Relaxed surfaces of BaAuSi (P63/mmc)

Miller indices refer to the conventional cell with roughly a = 4.3 Å, c = 9.3 Å. A slab's termination, or an adsorbate's site, needn't be the most stable one. Unless it was free, the lattice is the bulk crystal's, which may come from another functional.

A (10-12) slab (10 Au, 10 Ba and 10 Si atoms), relaxed in r2SCAN:
30
Lattice="4.3434 0 0 0 12.5037 0 0 0 28.8195" pbc="T T F"
Si 2.172 1.266 8.181
Au 0 7.463 8.203
Ba 0 3.99 8.314
Ba 2.172 10.299 8.372
Au 0 0.459 8.807
Si 2.172 6.756 8.86
Au 2.172 5.229 10.815
Si 0 11.49 10.813
Ba 2.172 1.763 11.479
Ba 0 8.022 11.471
Si 0 4.499 11.876
Au 2.172 10.724 11.894
Au 0 2.992 13.908
Si 2.172 9.243 13.922
Ba 2.172 5.714 14.41
Ba 0 11.966 14.41
Si 2.172 2.186 14.898
Au 0 8.436 14.911
Au 2.172 0.705 16.926
Si 0 6.929 16.943
Ba 0 3.406 17.349
Ba 2.172 9.665 17.34
Au 2.172 6.199 18.005
Si 0 12.443 18.006
Si 2.172 4.673 19.96
Au 0 10.969 20.013
Ba 2.172 1.129 20.448
Ba 0 7.439 20.505
Au 0 3.965 20.617
Si 2.172 10.162 20.639

A (11-24) slab (14 Au, 14 Ba and 14 Si atoms), relaxed in r2SCAN:
42
Lattice="7.523 0 0 0 13.2366 0 0 0 25.6316" pbc="T T F"
Ba 3.716 5.317 7.889
Ba 3.807 11.935 7.889
Si 2.545 2.124 8.081
Si 4.978 8.742 8.081
Au 4.907 1.779 8.275
Au 2.616 8.397 8.275
Au 1.347 0.517 9.44
Au 6.176 7.136 9.44
Ba 7.483 3.785 9.513
Ba 0.04 10.403 9.513
Si 6.435 0.388 9.555
Si 1.088 7.007 9.555
Au 2.454 5.614 11.11
Si 4.999 5.645 11.126
Au 5.069 12.233 11.11
Si 2.524 12.264 11.126
Ba 3.77 2.366 11.32
Ba 3.753 8.985 11.32
Ba 0 0.917 12.816
Si 1.237 4.227 12.816
Au 6.275 4.227 12.816
Ba 0 7.536 12.816
Au 1.248 10.845 12.816
Si 6.286 10.845 12.816
Ba 3.77 6.087 14.312
Ba 3.753 12.705 14.312
Au 2.454 2.839 14.522
Si 4.999 2.808 14.505
Si 2.524 9.426 14.505
Au 5.069 9.457 14.522
Si 1.088 1.446 16.076
Ba 7.483 4.668 16.119
Si 6.435 8.065 16.076
Ba 0.04 11.286 16.119
Au 6.176 1.317 16.191
Au 1.347 7.936 16.191
Au 2.616 0.056 17.356
Au 4.907 6.675 17.356
Si 2.545 6.329 17.55
Si 4.978 12.947 17.55
Ba 3.716 3.136 17.742
Ba 3.807 9.755 17.742

A (10-13) slab (20 Au, 20 Ba and 20 Si atoms), relaxed in r2SCAN:
60
Lattice="8.6868 0 0 2.1717 15.0694 0 0 0 28.2648" pbc="T T F"
Ba 8.684 3.742 7.995
Au 8.689 6.904 8.405
Au 4.344 6.793 8.474
Si 2.164 6.054 9.001
Si 6.525 6.06 9.008
Ba 6.498 9.543 9.135
Ba 2.19 9.553 9.131
Si 2.173 12.998 9.617
Si 6.518 12.95 9.642
Au 4.335 12.06 10.102
Au 8.699 12.055 10.094
Ba 2.213 0.543 10.445
Ba 6.473 0.543 10.446
Au 2.2 4.095 10.525
Au 6.487 4.096 10.524
Si 8.687 3.026 11.267
Si 4.344 3.176 11.422
Ba 4.342 6.685 11.748
Ba 8.688 6.654 11.758
Si 4.345 10.216 11.779
Si 8.686 10.199 11.75
Au 2.165 9.212 12.653
Au 6.523 9.205 12.657
Au 4.342 1.235 13.048
Au 8.688 1.226 13.033
Ba 6.514 12.745 12.996
Ba 2.172 12.768 12.979
Si 2.17 0.266 13.881
Si 6.517 0.27 13.88
Ba 2.172 3.802 14.132
Ba 6.515 3.802 14.132
Si 2.174 7.339 14.384
Si 6.513 7.335 14.385
Au 4.342 6.379 15.232
Au 8.688 6.37 15.217
Ba 4.343 9.906 15.286
Ba 8.688 9.929 15.269
Au 4.35 13.463 15.612
Au 8.679 13.47 15.607
Ba 8.688 0.92 16.517
Ba 4.342 0.951 16.507
Si 2.17 12.458 16.486
Si 6.516 12.475 16.515
Si 8.686 4.429 16.843
Si 4.343 4.579 16.998
Au 2.143 3.51 17.74
Au 6.543 3.509 17.74
Ba 2.13 7.062 17.819
Ba 6.557 7.061 17.818
Au 2.18 10.615 18.163
Au 6.503 10.62 18.171
Si 4.342 9.677 18.648
Si 8.684 9.724 18.623
Ba 4.325 13.122 19.133
Ba 8.704 13.131 19.13
Si 6.505 1.545 19.257
Si 2.179 1.551 19.264
Au 8.686 0.812 19.79
Au 4.341 0.701 19.859
Ba 4.346 3.863 20.27
